Cs2CdSe2 (Ibam)

This crystal was modelled from Cs2CdS2 (Ibam; itself a constructed crystal) by replacing S by Se.

How was it computed?
We optimised the atoms and lattice with plane-wave HSE06 in our DFT code, keeping the symmetry. For comparison we relaxed it with r2SCAN (our DFT code), the hybrid LC-ωPBE+SOC (our DFT code) and the machine-learned potential MACE-MPA-0.

Computing times, on virtual CPUs of a shared AMD EPYC server
Method | k-points | One run
HSE06 (our DFT code) | 3×3×3 | 64 s on 2 CPUs
r2SCAN (our DFT code) | 5×5×5 | 2.1 min on 1 CPU
r2SCAN+D3(BJ)-ATM (our DFT code) | 5×5×5 | 75 s on 1 CPU
SCAN+rVV10 (VASP) | 5×5×5 | not given
LC-ωPBE+SOC (our DFT code) | 3×3×3 | 2.8 min on 16 CPUs
MACE-MPA-0 | n/a | under 1 s on 1 CPU
One run is the wall time to compute the 10-atom cell from scratch, at fixed geometry with those k-points, plus any analysis of its bands, orbitals and charges, which differs between methods. Semilocal runs correct the energies, forces and stresses of HSE06 (our DFT code) and LC-ωPBE+SOC (our DFT code) for a coarse k-mesh, and a single run's time leaves them out.

LC-ωPBE is a long-range-corrected hybrid that was made for molecules, and leaves out a solid's screening. LC-ωPBE typically makes a semiconductor's gap 4.5 eV too wide.

What does the calculation predict?
Property | Method and value
Band gap (eV) | HSE06 gives 2.84, r2SCAN gives 2.47, LC-ωPBE+SOC gives 7.40
Formation energy (eV/atom) | HSE06 gives −1.142, r2SCAN gives −1.226, MACE-MPA-0 gives −1.031
Volume per atom (Å³) | HSE06 gives 39.36, r2SCAN gives 39.06, LC-ωPBE+SOC gives 38.10, MACE-MPA-0 gives 39.97
Bulk modulus (GPa) | MACE-MPA-0 gives 16
Harmonic-mean electron mass (m_e) | r2SCAN gives 0.279
Shear modulus (GPa) | MACE-MPA-0 gives 5
Debye temperature from elasticity (K) | MACE-MPA-0 gives 101

What is known of its stability?
At 0 K, HSE06 finds no imaginary vibration at the zone centre.

Where are the atoms?
data_Cs2CdSe2
_symmetry_space_group_name_H-M 'Ibam'
_symmetry_Int_Tables_number 72
_cell_length_a 7.688
_cell_length_b 14.542
_cell_length_c 7.041
_cell_angle_alpha 90
_cell_angle_beta 90
_cell_angle_gamma 90
loop_
_atom_site_label
_atom_site_fract_x
_atom_site_fract_y
_atom_site_fract_z
Se1 0.3137 0.3995 0
Cd1 0 0 0.25
Cs1 0.3322 0.1458 0